Relaxed structures: PdCoO2 on In2AsP(001)

The contact is strained to fit the semiconductor's face, in one or more orientations, and the learned potential PET-MAD chose the terminations. DFT then relaxed each cell, with the semiconductor's middle held.

A periodic cell with two interfaces (As30Co45In66O93P30Pd30), relaxed in r2SCAN:
294
Lattice="0 8.4958 0 -12.742 -4.2479 0 5.2832 3.4522 47.1832" pbc="T T T"
As -10.618 0 1.5
As -6.371 0 1.5
As -2.124 0 1.5
As -10.618 4.248 1.5
As -6.371 4.248 1.5
As -2.124 4.248 1.5
In -10.618 -2.124 3.049
In -10.618 2.124 3.049
In -6.371 2.124 3.049
In -2.124 2.124 3.049
In -6.371 6.372 3.049
In -2.124 6.372 3.049
P -8.495 -2.124 4.501
P -8.495 2.124 4.501
P -4.247 2.124 4.501
P 0 2.124 4.501
P -4.247 6.372 4.501
P 0 6.372 4.501
In -8.495 0 5.954
In -4.247 0 5.954
In -8.495 4.248 5.954
In -4.247 4.248 5.954
In 0 4.248 5.954
In 0 8.496 5.954
As -10.618 0 7.501
As -6.371 0 7.501
As -2.124 0 7.501
As -10.618 4.248 7.501
As -6.371 4.248 7.501
As -2.124 4.248 7.501
In -10.577 -2.127 9.029
In -10.562 2.128 9.023
In -6.33 2.138 9.084
In -2.201 2.128 9.056
In -6.33 6.362 9.103
In -2.207 6.365 9.073
P 0 1.982 10.391
P 0.026 6.285 10.369
P -8.507 -2.134 10.533
P -8.487 2.085 10.533
P -4.251 2.301 10.584
P -4.254 6.362 10.623
In 0.215 4.111 11.722
In -4.325 0.113 11.925
In 0.06 8.353 11.857
In -8.575 4.212 11.981
In -8.466 -0.026 12.055
In -4.369 4.313 12.406
As -2.075 0.22 13.322
As -10.715 3.771 13.531
O -2.842 5.43 13.512
As -10.617 -0.477 13.569
As -6.365 0.366 13.582
As -6.656 4.637 13.662
As -1.155 4.695 13.825
O -4.05 2.827 13.95
In -2.163 2.454 14.657
In -5.813 2.588 15.08
In 1.437 5.84 15.056
In -2.421 6.892 15.063
In -10.825 -2.716 15.154
In -6.539 6.815 15.159
O -4.882 1.332 16.745
O 0.353 1.308 16.717
O -2.321 5.582 16.727
O -4.87 6.921 16.702
O 0.318 6.905 16.745
O -2.302 8.309 16.748
O -9.954 -1.605 16.794
O -7.37 -0.196 16.799
O -9.979 1.306 16.77
O -7.314 2.684 16.761
O -2.29 2.672 16.751
O -4.881 4.055 16.765
O 0.313 4.136 16.802
O -9.942 4.188 16.772
O -7.373 5.584 16.823
Co -9.068 -0.138 17.716
Co -3.988 -0.135 17.694
Co -6.526 1.269 17.749
Co -1.414 1.266 17.695
Co -9.069 2.716 17.699
Co -3.988 2.692 17.73
Co -1.401 4.116 17.689
Co -4 5.508 17.7
Co 1.151 8.363 17.729
Co 1.123 2.715 17.771
Co -6.514 4.107 17.751
Co -9.072 5.531 17.781
Co 1.128 5.523 17.808
Co -6.532 6.949 17.84
Co -1.423 6.938 17.756
O -8.232 1.28 18.643
O -3.092 1.252 18.63
O -0.586 2.699 18.639
O -3.104 4.119 18.629
O -3.137 6.943 18.639
O -0.55 8.359 18.643
O -8.222 -1.527 18.71
O -5.634 -0.122 18.682
O -5.662 2.689 18.677
O -8.202 4.103 18.67
O 2.004 4.112 18.699
O -5.64 5.508 18.689
O -0.58 5.516 18.672
O 2.013 6.971 18.677
O 1.977 9.768 18.698
Pd -3.107 1.264 20.635
Pd -0.586 2.699 20.645
Pd -3.117 4.118 20.633
Pd -3.135 6.944 20.642
Pd -0.562 8.362 20.647
Pd -8.231 -1.536 20.692
Pd -5.652 -0.126 20.668
Pd -8.236 1.279 20.654
Pd -5.672 2.694 20.663
Pd -8.219 4.107 20.667
Pd 1.988 4.112 20.685
Pd -5.657 5.514 20.672
Pd -0.582 5.52 20.662
Pd 1.995 6.962 20.672
Pd 1.971 9.77 20.684
O -3.132 1.281 22.637
O -0.575 2.697 22.647
O -3.133 4.113 22.637
O -3.134 6.945 22.641
O -0.574 8.362 22.648
O -8.237 -1.551 22.683
O -5.685 -0.135 22.659
O -8.235 1.281 22.663
O -5.685 2.697 22.655
O -8.235 4.115 22.67
O 1.97 4.113 22.681
O -5.686 5.529 22.663
O -0.575 5.53 22.655
O 1.97 6.947 22.673
O 1.969 9.778 22.681
Co -9.915 -1.55 23.621
Co -7.369 -0.133 23.601
Co -9.914 1.283 23.613
Co -4.817 1.281 23.583
Co 0.281 1.281 23.597
Co -7.369 2.697 23.596
Co -2.268 2.697 23.573
Co -9.914 4.113 23.616
Co -4.817 4.112 23.584
Co 0.281 4.113 23.597
Co -7.369 5.528 23.604
Co -2.269 5.529 23.575
Co -4.817 6.945 23.587
Co 0.282 6.947 23.595
Co -2.268 8.362 23.574
O -3.95 -0.133 24.515
O -6.499 1.283 24.521
O -1.409 1.282 24.513
O -3.95 2.696 24.514
O 1.135 2.697 24.548
O -6.499 4.11 24.525
O -1.41 4.112 24.509
O -3.95 5.528 24.515
O 1.139 5.531 24.543
O -6.499 6.946 24.527
O -1.408 6.946 24.51
O 1.137 8.362 24.547
O -9.05 -0.132 24.557
O -9.049 2.697 24.553
O -9.051 5.528 24.559
Pd -3.954 -0.144 26.512
Pd -6.511 1.282 26.508
Pd -1.417 1.282 26.506
Pd -3.955 2.704 26.51
Pd 1.142 2.707 26.55
Pd -6.525 4.105 26.512
Pd -1.428 4.102 26.496
Pd -3.937 5.53 26.51
Pd 1.163 5.532 26.542
Pd -6.527 6.949 26.512
Pd -1.428 6.96 26.498
Pd 1.143 8.355 26.549
Pd -9.07 -0.139 26.563
Pd -9.071 2.703 26.561
Pd -9.057 5.528 26.563
O -3.956 -0.152 28.521
O -6.516 1.28 28.498
O -1.418 1.283 28.503
O -3.959 2.711 28.52
O -6.542 4.104 28.506
O -1.439 4.096 28.486
O -3.935 5.531 28.516
O -6.545 6.949 28.505
O -1.44 6.966 28.489
O -9.087 -0.149 28.588
O -9.088 2.711 28.588
O 1.144 2.712 28.569
O -9.064 5.529 28.588
O 1.177 5.531 28.555
O 1.143 8.349 28.57
Co -5.655 -0.151 29.41
Co -3.094 1.28 29.44
Co -5.653 2.708 29.412
Co -0.57 2.711 29.436
Co -5.668 5.528 29.374
Co -0.561 5.53 29.353
Co -0.571 8.353 29.44
Co -8.18 -1.555 29.508
Co -8.184 1.28 29.465
Co -8.181 4.118 29.508
Co -3.096 4.109 29.464
Co 1.974 4.11 29.532
Co -3.097 6.95 29.468
Co 1.975 6.951 29.533
Co 1.982 9.779 29.496
O -4.833 1.269 30.373
O 0.209 1.284 30.436
O -2.199 2.661 30.44
O -4.815 4.149 30.433
O -7.286 5.528 30.423
O -2.195 5.528 30.37
O -4.817 6.907 30.437
O -7.271 -0.085 30.456
O -7.272 2.648 30.46
O 2.893 2.662 30.55
O 0.21 4.163 30.463
O 2.886 5.53 30.483
O 0.208 6.902 30.464
O -2.194 8.406 30.453
O 2.892 8.401 30.551
In -6.257 1.304 31.897
In -1.339 1.308 31.984
In -0.86 5.564 32.002
In -5.251 5.515 32.059
In 3.116 9.781 32.179
In 2.91 5.521 32.513
O -4.648 1.724 33.208
P -7.421 5.528 33.54
P -3.106 5.614 33.521
P 0.924 9.8 33.562
P -3.204 1.464 33.768
P 0.851 5.557 33.848
P -7.747 1.263 33.854
In -3.184 7.698 35.042
In -7.439 3.506 35.149
In -3.095 3.621 35.147
In -7.466 -0.962 35.174
In 1.016 3.307 35.169
In 1.012 7.809 35.18
As -5.284 3.462 36.635
As -5.302 7.691 36.635
As 3.149 3.409 36.69
As -1.121 7.722 36.683
As 3.164 7.706 36.677
As -1.052 3.477 36.752
In -5.333 1.33 38.209
In -5.335 5.574 38.221
In 3.159 5.566 38.229
In -1.098 1.329 38.256
In -1.076 5.616 38.258
In 3.155 9.804 38.263
P -7.459 1.328 39.682
P -3.211 1.328 39.682
P -7.459 5.576 39.682
P -3.211 5.576 39.682
P 1.036 5.576 39.682
P 1.036 9.824 39.682
In -7.459 -0.796 41.135
In -7.459 3.452 41.135
In -3.211 3.452 41.135
In 1.036 3.452 41.135
In -3.211 7.7 41.135
In 1.036 7.7 41.135
As -5.335 3.452 42.683
As -1.088 3.452 42.683
As 3.16 3.452 42.683
As -5.335 7.7 42.683
As -1.088 7.7 42.683
As 3.16 7.7 42.683
In -5.335 1.328 44.231
In -1.088 1.328 44.231
In -5.335 5.576 44.231
In -1.088 5.576 44.231
In 3.16 5.576 44.231
In 3.16 9.824 44.231
P -7.459 1.328 45.683
P -3.211 1.328 45.683
P -7.459 5.576 45.683
P -3.211 5.576 45.683
P 1.036 5.576 45.683
P 1.036 9.824 45.683
In -7.459 -0.796 47.136
In -7.459 3.452 47.136
In -3.211 3.452 47.136
In 1.036 3.452 47.136
In -3.211 7.7 47.136
In 1.036 7.7 47.136

A periodic cell with two interfaces (As30Co48In66O98P30Pd32), relaxed in r2SCAN:
304
Lattice="4.2473 8.4958 0 -8.4947 8.4958 0 -0.9058 2.6484 47.3467" pbc="T T T"
As -2.124 4.248 1.5
As -6.371 8.496 1.5
As -2.124 8.496 1.5
As 2.124 8.496 1.5
As -6.371 12.744 1.5
As -2.124 12.744 1.5
In -2.124 6.372 3.049
In 2.124 6.372 3.049
In -6.371 10.62 3.049
In -2.124 10.62 3.049
In 2.124 10.62 3.049
In -2.124 14.868 3.049
P 0 2.124 4.501
P -4.247 6.372 4.501
P 0 6.372 4.501
P -4.247 10.62 4.501
P 0 10.62 4.501
P -4.247 14.868 4.501
In 0 4.248 5.954
In -4.247 8.496 5.954
In 0 8.496 5.954
In -4.247 12.744 5.954
In 0 12.744 5.954
In -4.247 16.992 5.954
As -2.124 4.248 7.501
As -6.371 8.496 7.501
As -2.124 8.496 7.501
As 2.124 8.496 7.501
As -6.371 12.744 7.501
As -2.124 12.744 7.501
In 2.099 6.377 9.039
In -6.334 10.604 9.041
In -2.113 14.868 9.042
In -2.116 6.368 9.053
In -2.091 10.616 9.096
In 2.047 10.636 9.065
P -0.009 2.176 10.42
P -4.24 6.33 10.466
P 0.001 6.386 10.53
P -4.246 10.451 10.479
P -4.26 14.888 10.457
P 0.005 10.74 10.592
In -4.312 12.65 11.715
In -4.382 17.065 11.847
In -0.014 8.564 11.928
In 0.074 4.238 11.958
In -4.206 8.263 12.132
In 0.045 12.971 12.257
As -6.513 8.624 13.369
As -2.334 12.625 13.375
As 2.107 8.407 13.533
As -6.238 12.705 13.481
As -1.947 4.172 13.579
As -2.045 8.538 13.57
O -4.296 6.297 13.768
In -1.952 14.866 14.588
In -2.563 6.335 14.96
In 2.154 10.542 15.037
In -6.158 10.562 15.037
In -5.892 14.784 15.041
In -2.392 10.668 15.052
O -4.203 10.596 16.565
O -0.816 1.591 16.717
O -3.626 5.31 16.71
O 1.38 5.833 16.731
O -1.349 6.851 16.738
O -3.929 7.912 16.727
O -6.597 9.048 16.706
O -1.585 9.566 16.73
O 0.868 11.099 16.717
O -6.881 11.629 16.745
O -1.841 12.131 16.681
O -4.534 13.286 16.682
O -2.096 14.845 16.685
O -4.809 15.853 16.684
O -1.039 4.203 16.754
O 1.098 8.478 16.771
Co -0.047 2.987 17.73
Co -2.653 4.049 17.719
Co -0.312 5.624 17.711
Co -5.583 7.769 17.682
Co -0.551 8.297 17.704
Co -3.222 9.344 17.704
Co -0.829 10.948 17.73
Co -3.485 12.027 17.668
Co -6.119 13.073 17.719
Co -1.072 13.594 17.669
Co -3.763 14.659 17.687
Co -4.009 17.316 17.676
Co -2.955 6.706 17.773
Co 2.08 7.243 17.761
Co 1.82 9.869 17.784
Co -5.878 10.409 17.775
O -2.723 13.423 18.64
O -2.999 16.089 18.644
O -1.663 2.813 18.718
O 0.726 4.398 18.69
O -1.919 5.456 18.708
O -4.622 6.511 18.671
O 0.431 7.061 18.694
O -2.21 8.145 18.699
O 2.87 8.642 18.708
O -4.846 9.166 18.679
O 0.175 9.704 18.707
O -7.514 10.216 18.69
O -2.482 10.792 18.666
O -5.101 11.838 18.679
O -0.075 12.376 18.669
O -5.374 14.48 18.692
Pd -2.741 13.423 20.649
Pd -1.678 2.809 20.702
Pd 0.71 4.398 20.683
Pd -1.936 5.458 20.693
Pd -4.621 6.513 20.668
Pd 0.43 7.059 20.688
Pd -2.219 8.126 20.686
Pd 2.842 8.644 20.697
Pd -4.864 9.168 20.676
Pd 0.17 9.705 20.696
Pd -7.524 10.229 20.685
Pd -2.485 10.778 20.666
Pd -5.125 11.833 20.675
Pd -0.088 12.365 20.67
Pd -5.394 14.481 20.681
Pd -3.016 16.082 20.654
O -1.699 2.801 22.704
O 0.693 4.397 22.689
O -1.958 5.457 22.693
O -4.612 6.515 22.672
O 0.43 7.054 22.693
O -2.225 8.11 22.687
O 2.812 8.647 22.699
O -4.884 9.171 22.677
O 0.166 9.706 22.698
O -7.542 10.239 22.686
O -2.492 10.763 22.672
O -5.152 11.826 22.677
O -0.095 12.355 22.679
O -2.757 13.42 22.658
O -5.417 14.487 22.683
O -3.027 16.078 22.665
Co -6.524 8.997 23.649
Co -4.134 10.589 23.646
Co -1.744 12.184 23.64
Co -4.398 13.246 23.642
Co -2.009 14.838 23.636
Co -0.684 1.565 23.671
Co -0.947 4.221 23.667
Co -3.599 5.28 23.655
Co 1.443 5.815 23.662
Co -1.212 6.876 23.662
Co -3.868 7.934 23.65
Co 1.177 8.469 23.674
Co -1.48 9.53 23.657
Co 0.911 11.123 23.673
Co -6.788 11.654 23.658
Co -4.664 15.902 23.654
O 0.071 2.985 24.636
O -2.587 4.049 24.647
O -0.195 5.64 24.633
O -2.854 6.7 24.629
O 2.195 7.229 24.644
O -5.511 7.757 24.619
O -0.467 8.295 24.639
O -3.122 9.353 24.622
O -5.774 10.412 24.627
O -0.737 10.951 24.632
O -3.382 12.01 24.61
O -6.033 13.071 24.63
O -0.998 13.602 24.614
O -3.643 14.661 24.61
O -3.91 17.316 24.628
O 1.925 9.886 24.66
Pd 0.034 2.983 26.63
Pd -0.212 5.647 26.625
Pd -2.878 6.687 26.628
Pd -5.519 7.754 26.619
Pd -0.47 8.301 26.634
Pd -3.151 9.349 26.619
Pd -5.79 10.418 26.628
Pd -0.756 10.942 26.629
Pd -3.413 11.998 26.603
Pd -6.029 13.074 26.631
Pd -0.992 13.596 26.608
Pd -3.67 14.666 26.602
Pd -3.931 17.324 26.624
Pd -2.6 4.024 26.654
Pd 2.19 7.231 26.65
Pd 1.902 9.882 26.671
O 0.004 2.98 28.632
O -0.229 5.652 28.621
O -2.903 6.67 28.628
O -5.531 7.747 28.631
O -0.477 8.307 28.64
O -3.173 9.347 28.618
O -5.803 10.427 28.644
O -0.779 10.931 28.644
O -3.44 11.979 28.601
O -6.027 13.077 28.644
O -0.994 13.589 28.611
O -3.7 14.671 28.598
O -3.946 17.329 28.626
O -2.617 3.991 28.676
O 2.173 7.236 28.668
O 1.877 9.893 28.704
Co 0.776 4.403 29.549
Co -2.671 13.415 29.499
Co -1.841 5.457 29.613
Co -4.539 6.507 29.612
Co 0.484 7.051 29.62
Co -2.13 8.092 29.573
Co 2.928 8.652 29.634
Co -4.788 9.172 29.594
Co 0.213 9.71 29.626
Co -7.454 10.256 29.579
Co -2.425 10.76 29.592
Co -5.049 11.825 29.626
Co -0.034 12.341 29.579
Co -5.305 14.502 29.623
Co -2.939 16.065 29.57
Co -1.571 2.81 29.687
O -0.802 4.241 30.597
O -3.51 5.272 30.568
O -1.132 6.884 30.565
O -3.749 7.942 30.595
O 1.263 8.466 30.626
O -6.482 8.993 30.571
O -1.486 9.517 30.619
O -6.715 11.69 30.647
O -1.717 12.203 30.618
O -4.246 13.251 30.563
O -6.965 14.3 30.611
O -1.992 14.793 30.618
O -3.991 10.553 30.653
O -4.494 15.947 30.658
O -4.764 18.535 30.661
O 1.036 11.104 30.894
In -3.2 9.175 32.232
In -2.908 13.394 32.211
In -3.548 17.406 32.21
In 0.64 12.712 32.31
In -7.168 13.057 32.303
In 1.032 9.314 32.477
O -2 5.124 33.177
P -5.384 9.041 33.666
P -1.104 9.07 33.814
P -5.051 13.25 33.76
P -0.652 4.83 33.922
P -5.366 17.529 33.933
P -1.1 13.225 33.979
In -5.113 7.025 35.227
In -5.174 11.104 35.211
In -0.781 6.98 35.344
In -5.157 15.305 35.306
In -0.864 2.687 35.362
In -1.036 11.083 35.416
As -2.993 6.898 36.784
As 1.188 11.167 36.82
As -2.991 15.398 36.8
As 1.285 6.927 36.918
As -7.235 11.141 36.859
As -3.146 11.12 36.9
In -3.036 4.791 38.388
In -7.276 9.003 38.397
In -3.035 8.982 38.409
In 1.228 9.071 38.422
In -7.277 13.26 38.416
In -3.032 13.289 38.395
P -0.906 4.772 39.846
P -5.153 9.02 39.846
P -0.906 9.02 39.846
P -5.153 13.268 39.846
P -0.906 13.268 39.846
P -5.153 17.516 39.846
In -0.906 2.648 41.299
In -5.153 6.896 41.299
In -0.906 6.896 41.299
In -5.153 11.144 41.299
In -0.906 11.144 41.299
In -5.153 15.392 41.299
As -3.029 6.896 42.846
As 1.218 6.896 42.846
As -7.277 11.144 42.846
As -3.029 11.144 42.846
As 1.218 11.144 42.846
As -3.029 15.392 42.846
In -3.029 4.772 44.394
In -7.277 9.02 44.394
In -3.029 9.02 44.394
In 1.218 9.02 44.394
In -7.277 13.268 44.394
In -3.029 13.268 44.394
P -0.906 4.772 45.847
P -5.153 9.02 45.847
P -0.906 9.02 45.847
P -5.153 13.268 45.847
P -0.906 13.268 45.847
P -5.153 17.516 45.847
In -0.906 2.648 47.3
In -5.153 6.896 47.3
In -0.906 6.896 47.3
In -5.153 11.144 47.3
In -0.906 11.144 47.3
In -5.153 15.392 47.3
